Relaxed structures: amorphous Sb25Ge11Te64

A learned potential made each cell by melting and quenching, and DFT then relaxed it at 0 K.

A cell of the glass, with its volume free (Ge11Sb24Te62), relaxed in r2SCAN+rVV10:
97
Lattice="14.9754 0 0 0 14.9754 0 0 0 14.9754" pbc="T T T"
Te 2.257 2.537 0.077
Te 0.425 7.075 0.244
Sb 5.222 9.087 0.355
Te 10.388 12.243 0.388
Ge 3.872 13.108 0.39
Te 7.992 0.713 0.563
Sb 6.846 5.041 1.017
Te 8.253 7.521 1.069
Te 13.605 14.077 1.595
Ge 12.027 1.163 1.826
Te 6.349 12.009 1.813
Te 2.4 4.575 1.926
Te 13.797 3.15 2.034
Te 12.33 8.979 2.089
Ge 1.428 10.594 2.287
Ge 0.656 0.708 2.45
Ge 14.927 8.511 2.381
Te 8.894 3.734 2.664
Te 2.339 13.297 2.721
Sb 10.816 5.958 2.823
Te 3.463 9.272 3.438
Sb 4.687 3.542 3.54
Sb 7.916 13.865 3.5
Te 9.574 11.59 3.67
Te 4.268 0.161 3.804
Te 5.658 6.173 3.939
Te 10.667 0.786 4.072
Te 12.547 4.185 4.373
Te 0.565 6.863 4.462
Sb 11.842 13.161 4.526
Te 9.619 7.422 4.925
Te 0.223 11.411 4.865
Ge 4.968 11.459 4.908
Te 0.109 0.492 5.116
Sb 7.941 4.983 5.357
Te 12.817 10.071 5.367
Ge 2.57 1.021 5.631
Te 2.706 3.656 5.575
Te 6.605 9.376 5.657
Te 6.569 2.236 5.796
Sb 1.929 9.139 5.936
Te 6.949 13.436 6.191
Sb 13.493 6.853 6.529
Sb 8.606 11.224 6.772
Te 10.721 3.817 6.902
Te 3.714 6.927 7.05
Te 11.005 13.48 7.245
Te 3.586 11.304 7.324
Te 14.852 4.554 7.722
Sb 4.828 2.934 7.913
Te 3.473 0.401 7.989
Sb 12.611 11.257 8.077
Te 7.088 5.87 8.186
Te 10.635 8.117 8.179
Te 14.839 8.672 8.336
Sb 5.247 9.15 8.293
Ge 9.675 5.678 8.424
Te 14.649 13.169 8.356
Te 8.745 2.161 8.634
Sb 1.771 6.678 9.302
Te 7.638 11.044 9.479
Te 12.406 1.064 9.644
Sb 6.945 13.915 9.855
Te 6.407 2.026 10.319
Sb 13.6 3.925 10.311
Te 1.297 12.039 10.267
Te 1.121 2.328 10.64
Sb 11.863 7.812 10.736
Te 10.686 5.189 10.836
Te 2.991 8.966 10.778
Te 3.843 4.744 10.87
Sb 10.109 1.781 11.101
Te 11.945 11.512 11.176
Te 6.967 7.684 11.344
Te 9.265 14.033 11.558
Sb 14.475 10.33 11.7
Sb 14.284 0.327 11.827
Te 14.892 6.137 11.817
Ge 4.478 7.094 11.846
Te 4.99 13.221 11.807
Sb 3.96 0.82 12.277
Ge 1.731 4.247 12.518
Te 9.952 8.796 12.622
Te 6.383 9.956 12.847
Te 7.876 4.485 13.337
Te 13.349 2.448 13.396
Sb 12.274 13.254 13.487
Te 1.845 14.488 13.677
Ge 9.399 6.525 13.889
Te 14.38 11.504 14.271
Te 4.174 6.601 14.388
Sb 12.884 8.097 14.397
Sb 7.847 13.075 14.404
Te 10.697 1.524 14.522
Te 11.726 5.518 14.46
Te 2.884 10.632 14.665
Te 5.098 1.89 14.801

A cell of the glass, with its volume free (Ge11Sb26Te66), relaxed in r2SCAN+rVV10:
103
Lattice="15.2768 0 0 0 15.2768 0 0 0 15.2768" pbc="T T T"
Sb 2.205 8.74 0.076
Te 10.021 12.853 0.07
Te 9.122 7.094 0.843
Te 5.707 5.879 0.947
Sb 11.936 7.62 0.898
Te 11.558 1.052 1.076
Sb 2.067 4.631 1.533
Te 0.088 2.344 1.782
Ge 9.815 4.752 1.769
Te 13.459 13.592 1.867
Te 0.836 10.333 2.057
Ge 8.412 12.809 2.212
Te 7.06 15.152 2.16
Te 3.596 7.309 2.288
Te 4.749 12.447 2.366
Te 1.875 0.339 2.532
Ge 6.841 10.77 2.627
Te 12.126 5.028 2.833
Te 11.679 9.971 2.955
Ge 5.905 4.694 3.279
Te 4.244 2.619 3.439
Sb 9.682 0.793 3.546
Te 8.369 3.971 3.792
Sb 14.491 8.517 3.761
Te 0.091 13.82 3.801
Te 0.508 4.898 3.882
Te 10.356 13.36 3.96
Te 8.41 7.773 4.837
Te 1.567 7.278 4.94
Ge 10.781 8.781 5.041
Te 3.462 10.444 5.002
Te 12.15 1.64 5.094
Te 4.348 14.601 5.058
Te 5.16 6.297 5.205
Te 7.255 11.805 5.547
Te 14.653 10.534 5.834
Te 0.304 2.188 5.955
Te 12.502 6.941 5.982
Sb 3.072 3.081 6.066
Te 8.071 0.864 6.201
Ge 4.786 12.325 6.224
Sb 12.904 14.498 6.462
Sb 6.968 9.187 6.784
Te 10.818 10.709 6.828
Te 5.939 4.223 7.001
Ge 1.777 9.672 6.969
Sb 9.224 13.76 7.142
Ge 10.361 2.223 7.181
Sb 0.448 15.006 7.339
Te 3.811 0.663 7.446
Sb 0.209 5.044 7.839
Sb 13.171 8.945 7.893
Te 7.95 5.824 8.311
Te 13.108 3.459 8.399
Te 4.074 7.896 8.443
Te 1.807 11.886 8.534
Te 11.283 0.077 8.692
Te 4.64 12.392 8.814
Sb 8.905 9.873 8.876
Te 13.577 12.048 9.28
Te 7.617 13.079 9.464
Te 2.05 3.813 9.577
Te 14.911 7.215 9.571
Te 10.4 7.394 9.578
Te 6.163 2.536 9.698
Te 15.083 0.582 9.963
Sb 8.867 3.453 10.141
Sb 5.683 6.358 10.282
Sb 2.263 8.892 10.466
Te 11.929 4.619 10.59
Ge 15.003 13.464 11.024
Te 11.598 11.363 11.062
Sb 6.752 0.142 11.231
Te 6.884 8.758 11.227
Te 3.332 14.996 11.362
Te 9.423 0.889 11.81
Te 3.913 10.906 11.916
Sb 1.05 5.021 11.995
Sb 12.939 8.916 12.089
Ge 2.023 12.792 12.074
Sb 9.272 7.457 12.293
Te 8.006 4.931 12.441
Te 3.244 6.983 12.374
Te 13.966 2.629 12.691
Te 0.232 9.817 12.828
Te 13.332 13.77 13.035
Ge 2.27 1.039 13.411
Te 2.938 3.546 13.465
Te 12.173 6.183 13.526
Sb 8.396 11.419 13.528
Te 6.4 13.381 13.694
Te 6.068 1.946 13.855
Sb 15.008 0.569 14.385
Te 11.592 9.928 14.352
Sb 8.233 0.204 14.726
Te 1.725 13.065 14.725
Sb 4.205 11.125 15.013
Sb 14.417 11.659 15.041
Te 9.969 2.997 15.054
Sb 13.246 4.07 15.092
Te 0.16 6.073 15.201
Te 6.819 9.695 15.211
Te 4.109 0.488 15.26

A cell of the glass, with its volume free (Ge11Sb24Te62), relaxed in r2SCAN+rVV10:
97
Lattice="14.8938 0 0 0 14.8938 0 0 0 14.8938" pbc="T T T"
Te 6.68 14.405 0.148
Te 3.535 10.18 0.244
Te 14.203 10.956 0.262
Sb 13.404 3.335 0.455
Te 9.804 9.883 0.479
Te 0.137 0.142 0.573
Ge 12.611 7.154 0.634
Sb 5.725 5.305 0.912
Te 14.832 5.775 1.136
Sb 8.522 1.84 1.33
Ge 3.784 1.424 1.704
Sb 1.528 12.771 1.708
Te 5.797 10.117 1.861
Sb 12.066 14.682 2.111
Te 8.079 6.382 2.217
Te 3.653 6.788 2.417
Te 1.623 2.654 2.495
Te 0.5 8.896 2.53
Te 5.664 2.831 2.861
Sb 10.132 3.998 2.938
Te 8.095 12.549 2.88
Te 11.639 7.353 3.158
Te 3.731 14.124 3.208
Sb 9.648 9.733 3.318
Te 12.53 2.316 3.366
Te 9.626 14.748 3.752
Te 11.886 11.334 3.978
Sb 3.195 4.486 4.081
Ge 13.325 9.167 4.057
Te 14.698 13.588 4.231
Te 0.29 5.159 4.577
Ge 7.583 6.756 4.773
Te 3.066 10.722 4.762
Sb 1.865 8.025 4.915
Ge 1.766 0.393 5.056
Te 8.504 3.128 5.152
Te 6.149 8.921 5.151
Sb 6.532 12.333 5.34
Te 6.192 0.155 5.931
Te 6.168 4.929 5.99
Te 9.753 7.471 6.188
Sb 0.903 11.717 6.309
Te 14.3 8.664 6.425
Te 14.141 1.44 6.806
Te 8.9 11.688 6.847
Te 3.059 2.749 6.944
Ge 7.997 9.225 7.008
Sb 0.506 3.943 7.19
Te 11.991 4.881 7.333
Te 4.306 6.824 7.255
Te 2.583 13.793 7.309
Te 10.137 0.744 7.627
Te 13.21 12.776 7.99
Ge 7.571 0.222 8.136
Sb 9.31 3.544 8.079
Te 5.337 11.052 8.36
Te 11.34 9.157 8.618
Sb 4.035 4.545 8.948
Te 1.736 10.045 8.881
Sb 0.324 14.692 9.097
Te 6.745 2.397 9.311
Te 12.793 2.953 9.431
Te 7.145 8.551 9.406
Te 8.538 6.108 9.726
Sb 7.166 12.965 9.765
Te 1.649 5.942 9.874
Sb 11.357 6.584 9.919
Sb 11.145 13.798 9.985
Sb 14.033 10.74 10.076
Te 2.237 1.835 10.672
Ge 9.546 9.959 10.737
Sb 3.727 11.227 10.69
Te 4.684 14.02 10.709
Te 10.444 3.533 10.857
Te 12.996 0.596 11.284
Te 8.775 0.084 11.612
Te 0.868 12.557 11.556
Ge 1.486 4.03 11.748
Sb 3.602 7.269 11.748
Te 14.098 8.074 11.809
Te 11.519 11.647 12.047
Te 10.173 7.859 12.4
Te 13.981 4.444 12.622
Te 7.167 11.078 12.581
Sb 6.063 1.215 12.863
Te 3.644 4.781 13.108
Te 1.527 8.526 13.277
Sb 13.732 13.185 13.522
Te 6.423 7.282 13.617
Ge 12.38 9.11 13.699
Sb 8.959 13.11 13.735
Te 3.372 1.353 14
Te 7.644 3.494 13.974
Te 3.341 12.81 14.265
Te 10.83 0.929 14.687
Ge 7.277 9.513 14.678
Te 11.141 5.011 14.827

A cell of the glass, with its volume free (Ge11Sb26Te66), relaxed in r2SCAN+rVV10:
103
Lattice="15.393 0 0 0 15.393 0 0 0 15.393" pbc="T T T"
Te 10.199 14.391 0.2
Te 14.128 0.796 0.311
Te 4.295 4.665 0.327
Sb 13.139 5.017 0.276
Te 10.108 9.942 0.395
Te 4.583 12.601 0.626
Te 10.431 5.634 0.762
Sb 3.635 8.951 0.783
Sb 2.789 2.11 1.117
Te 7.219 11.379 1.109
Te 1.672 7.277 1.949
Te 5.58 1.052 1.965
Te 13.677 12.348 2.124
Te 1.62 14.886 2.122
Te 5.906 7.973 2.272
Te 9.547 2.079 2.414
Sb 10.841 12.095 2.44
Te 13.291 7.86 2.503
Te 3.103 11.09 2.613
Te 13.684 3.391 2.677
Ge 4.172 14.219 2.829
Sb 10.481 7.968 2.935
Sb 8.274 14.983 2.998
Sb 3.924 5.788 3.139
Sb 12.166 0.747 3.432
Te 2.261 3.363 3.726
Te 6.51 4.32 3.924
Ge 0.915 0.606 4.477
Sb 4.847 2.02 4.644
Te 1.308 9.079 4.592
Te 13.778 9.714 4.582
Te 10.513 14.049 4.647
Te 10.852 10.273 4.726
Sb 5.197 9.378 4.845
Ge 12.693 4.428 4.862
Te 6.147 12.183 4.874
Te 14.139 14.277 4.966
Te 10.565 5.953 5.144
Sb 8.897 2.924 5.189
Te 7.427 0.527 5.633
Te 11.767 2.167 5.947
Te 7.595 8.304 5.933
Te 2.854 14.625 5.885
Te 3.624 6.722 5.993
Te 14.795 5.381 6.051
Sb 6.252 5.859 6.515
Te 8.165 12.05 6.72
Sb 13.084 7.403 7.03
Ge 1.35 10.161 7.072
Te 14.298 0.416 7.336
Te 4.896 3.001 7.657
Te 3.877 10.019 7.849
Ge 1.119 14.537 7.822
Sb 2.06 2.879 7.885
Te 0.211 12.155 8.376
Te 10.158 14.322 8.437
Te 8.731 3.454 8.503
Ge 4.494 12.617 8.464
Te 15.368 8.349 8.606
Te 11.231 9.936 8.7
Ge 12.22 12.498 9.127
Te 6.92 11.422 9.2
Te 6.412 15.337 9.21
Te 12.33 5.779 9.314
Te 5.972 6.888 9.56
Te 2.062 5.013 9.723
Te 1.814 0.741 9.834
Ge 4.668 4.59 9.82
Sb 9.598 6.484 9.78
Sb 11.318 1.089 9.913
Ge 7.543 2.066 10.324
Ge 13.09 8.705 10.369
Sb 8.238 13.767 10.708
Sb 3.791 8.482 10.953
Te 3.314 12.565 10.98
Te 9.571 9.151 11.175
Te 14.203 10.96 11.67
Te 11.498 12.566 11.736
Te 13.001 14.992 11.697
Sb 4.293 15.163 11.656
Te 14.084 2.756 11.902
Te 5.597 3.055 11.88
Te 9.348 1.067 11.999
Te 9.7 5.065 12.226
Te 5.382 10.468 12.245
Te 1.017 9.078 12.268
Sb 1.462 2.929 12.739
Sb 6.6 6.006 12.708
Te 3.748 6.679 13.161
Te 13.021 7.243 13.225
Te 7.469 8.713 13.371
Te 6.411 14.249 13.452
Te 2.274 0.403 13.747
Ge 10.315 7.28 13.806
Sb 12.433 2.499 14.175
Sb 13.178 9.89 14.205
Te 6.814 1.615 14.373
Sb 8.864 12.229 14.396
Te 0.836 12.704 14.457
Sb 0.607 9.956 14.945
Sb 13.413 13.53 14.95
Te 0.837 3.94 15.273
Te 7.029 4.617 15.3

A cell of the glass, with its volume free (Ge11Sb24Te62), relaxed in r2SCAN+rVV10:
97
Lattice="14.998 0 0 0 14.998 0 0 0 14.998" pbc="T T T"
Ge 7.414 11.108 0.243
Te 9.963 2.271 0.4
Te 10.986 8.729 0.502
Sb 1.78 6.798 0.602
Ge 13.575 9.252 0.654
Te 2.305 0.028 1.029
Te 6.369 0.479 0.965
Sb 14.256 3.406 1.419
Te 8.588 6.16 1.38
Te 5.178 12.062 1.356
Te 6.316 4.573 1.494
Ge 3.242 10.226 1.489
Te 13.664 11.755 1.45
Ge 4.092 2.076 1.555
Te 4.185 7.788 1.818
Te 1.786 4.42 2.252
Te 12.464 5.411 2.424
Te -0.001 7.984 2.467
Te 8.566 11.633 2.546
Sb 10.021 3.937 2.659
Ge 10.289 9.715 2.826
Te 12.202 14.417 2.914
Te 2.116 11.135 3.666
Sb 7.076 1.755 3.97
Te 3.42 13.776 4.146
Te 4.257 1.815 4.285
Te 11.142 1.555 4.373
Te 9.506 7.702 4.387
Te 0.319 1.704 4.488
Te 12.267 10.453 4.477
Te 5.662 9.888 4.606
Ge 10.977 12.927 4.845
Sb 3.548 8.004 4.988
Te 7.731 14.184 4.955
Te 5.545 5.969 5.138
Sb 13.242 3.42 5.292
Sb 14.879 13.957 5.432
Ge 7.136 7.987 5.745
Te 9.472 4.619 5.916
Te 0.848 5.558 6.04
Sb 5.407 13.248 6.19
Te 0.116 10.656 6.373
Te 12.754 6.761 6.463
Te 7.317 2.808 6.653
Sb 10.848 9.091 6.676
Te 8.669 11.265 6.77
Te 12.483 13.948 6.912
Te 2.91 4.252 7.294
Te 1.748 14.475 7.616
Sb 2.733 11.075 7.735
Te 5.28 0.679 7.802
Sb 0.282 7.707 7.895
Te 12.945 2.746 8.002
Te 3.394 8.252 7.951
Sb 6.749 9.616 8.011
Te 9.581 1.316 8.443
Te 9.438 5.769 8.484
Sb 13.806 11.575 8.766
Sb 12.351 5.321 9.086
Sb 7.476 14.527 9.258
Te 5.726 4.458 9.43
Te 12.471 9.232 9.498
Te 5.255 12.017 9.463
Sb 2.088 3.916 9.975
Te 10.641 12.523 10.006
Sb 0.483 14.215 10.121
Te 1.378 11 10.197
Te 0.322 6.085 10.321
Sb 8.527 3.578 10.448
Te 8.142 8.921 10.396
Te 11.008 0.191 10.704
Te 14.965 2.117 10.668
Ge 4.502 2.106 10.785
Te 11.331 3.487 11.503
Te 6.89 1.001 11.643
Ge 5.521 5.321 11.865
Te 2.728 14.515 11.874
Te 4.137 7.502 12.069
Ge 6.194 9.107 12.098
Te 5.099 11.487 12.163
Te 11.775 7.542 12.35
Te 13.656 11.239 12.36
Sb 10.575 11.287 12.589
Te 8.022 5.486 12.691
Sb 14.362 8.567 13.147
Te 4.195 3.503 13.209
Sb 1.153 1.505 13.295
Te 8.013 12.846 13.309
Te 13.675 0.161 13.636
Sb 11.567 5.068 13.827
Te 14.419 4.686 13.865
Te 2.09 10.155 14.19
Sb 0.222 12.755 14.308
Sb 7.277 2.85 14.397
Te 7.424 8.652 14.356
Te 10.572 13.384 14.415
Ge 4.424 14.096 14.571

A cell of the glass, with its volume free (Ge11Sb26Te66), relaxed in r2SCAN+rVV10:
103
Lattice="15.2644 0 0 0 15.2644 0 0 0 15.2644" pbc="T T T"
Te 6.829 9.671 0.122
Sb 7.911 7.045 0.303
Sb 0.611 12.351 0.521
Te 12.275 5.384 0.75
Te 0.897 2.914 0.881
Te 13.513 15.242 1.018
Sb 14.492 7.113 1.125
Te 7.04 15.117 1.109
Te 5.436 6.023 1.384
Te 10.295 12.776 1.352
Te 10.983 1.698 1.488
Te 4.866 1.517 1.602
Te 1.447 5.409 1.921
Te 8.872 3.669 2.004
Sb 11.658 10.303 2.156
Te 4.173 12.677 2.19
Te 9.076 7.686 2.809
Ge 12.228 13.818 2.805
Ge 11.206 6.182 3.002
Te 1.691 8.926 2.969
Sb 1.505 11.852 3.285
Te 1.122 15.044 3.525
Sb 6.116 3.273 3.64
Te 13.187 7.757 3.755
Te 13.426 11.733 3.905
Te 14.284 3.307 3.987
Te 5.695 9.094 3.952
Sb 3.935 0.101 4.071
Ge 5.638 11.684 4.101
Te 10.336 4.094 4.363
Te 8.017 12.774 4.459
Te 11.18 0.007 4.797
Te 3.458 6.222 4.8
Te 7.181 0.983 4.879
Te 3.42 2.81 4.861
Te 9.538 10.511 4.91
Ge 3.208 8.865 5.201
Ge 13.369 1.361 5.481
Te 4.13 12.321 6.136
Te 15.205 14.834 6.17
Te 7.171 4.789 6.444
Sb 7.395 8.915 6.507
Sb 14.789 4.429 6.552
Te 10.562 6.75 6.585
Ge 12.163 12.944 6.67
Sb 0.269 10.328 6.77
Ge 4.716 5.698 6.993
Sb 13.424 7.064 7.053
Ge 1.988 2.429 7.375
Te 12.566 2.903 7.438
Sb 6.318 2.214 7.513
Te 1.299 7.857 7.694
Sb 7.51 13.788 7.821
Te 5.997 11.171 7.857
Te 12.944 10.373 7.992
Te 9.862 12.187 8.048
Te 8.929 1.25 8.202
Te 3.672 0.348 8.315
Te 5.261 7.818 8.411
Te 1.423 12.207 8.449
Te 3.168 4.493 8.725
Te 9.498 8.227 8.742
Te 13.16 14.649 8.673
Sb 7.53 6.003 9.405
Te 13.425 6.096 9.778
Te 0.598 2.658 10.009
Sb 14.115 12.243 9.991
Te 10.069 4.398 10.087
Ge 10.276 13.76 10.22
Te 6.003 3.356 10.431
Sb 1.958 0.162 10.521
Sb 0.856 7.114 10.453
Te 7.578 13.277 10.702
Sb 13.098 1.768 10.979
Sb 8.469 2.165 11.063
Te 7.613 9.817 11.218
Te 3.801 12.286 11.291
Te 15.196 9.614 11.541
Te 11.423 11.671 11.552
Te 11.965 7.873 11.922
Te 3.733 8.094 11.928
Te 7.377 7.118 12.118
Ge 2.372 10.295 12.295
Te 3.786 1.107 12.534
Te 10.936 0.205 12.642
Sb 10.107 5.788 12.591
Te 14.998 13.688 12.64
Te 12.632 3.845 13.071
Sb 14.497 1.242 13.437
Sb 1.464 3.274 13.372
Te 0.245 6.029 13.472
Sb 8.779 10.824 13.627
Te 7.005 14.587 13.606
Te 8.376 3.32 13.926
Sb 4.857 12.636 13.94
Sb 12.423 13.143 13.975
Ge 10.734 2.267 14.229
Te 4.554 4.774 14.307
Te 10.628 8.798 14.329
Sb 2.771 6.995 14.454
Te 2.972 14.704 14.581
Te 2.485 10.381 14.924
Te 13.696 10.571 15.219
